Relaxed crystal structures

Pb2Bi2Se5 (Pnma), relaxed in r2SCAN+rVV10:
{"group": "Pnma", "cell": {"a": 23.275, "b": 4.182, "c": 10.914}, "sites": [["Pb", "4c", 0.7949, 0.25, 0.6422], ["Pb", "4c", 0.9125, 0.25, -0.0041], ["Bi", "4c", 0.0351, 0.25, 0.3121], ["Bi", "4c", 0.133, 0.25, 0.6576], ["Se", "4c", 0.2327, 0.25, 0.534], ["Se", "4c", 0.1326, 0.25, 0.1745], ["Se", "4c", 0.0215, 0.25, 0.8355], ["Se", "4c", 0.9169, 0.25, 0.527], ["Se", "4c", 0.8233, 0.25, 0.1973]]}
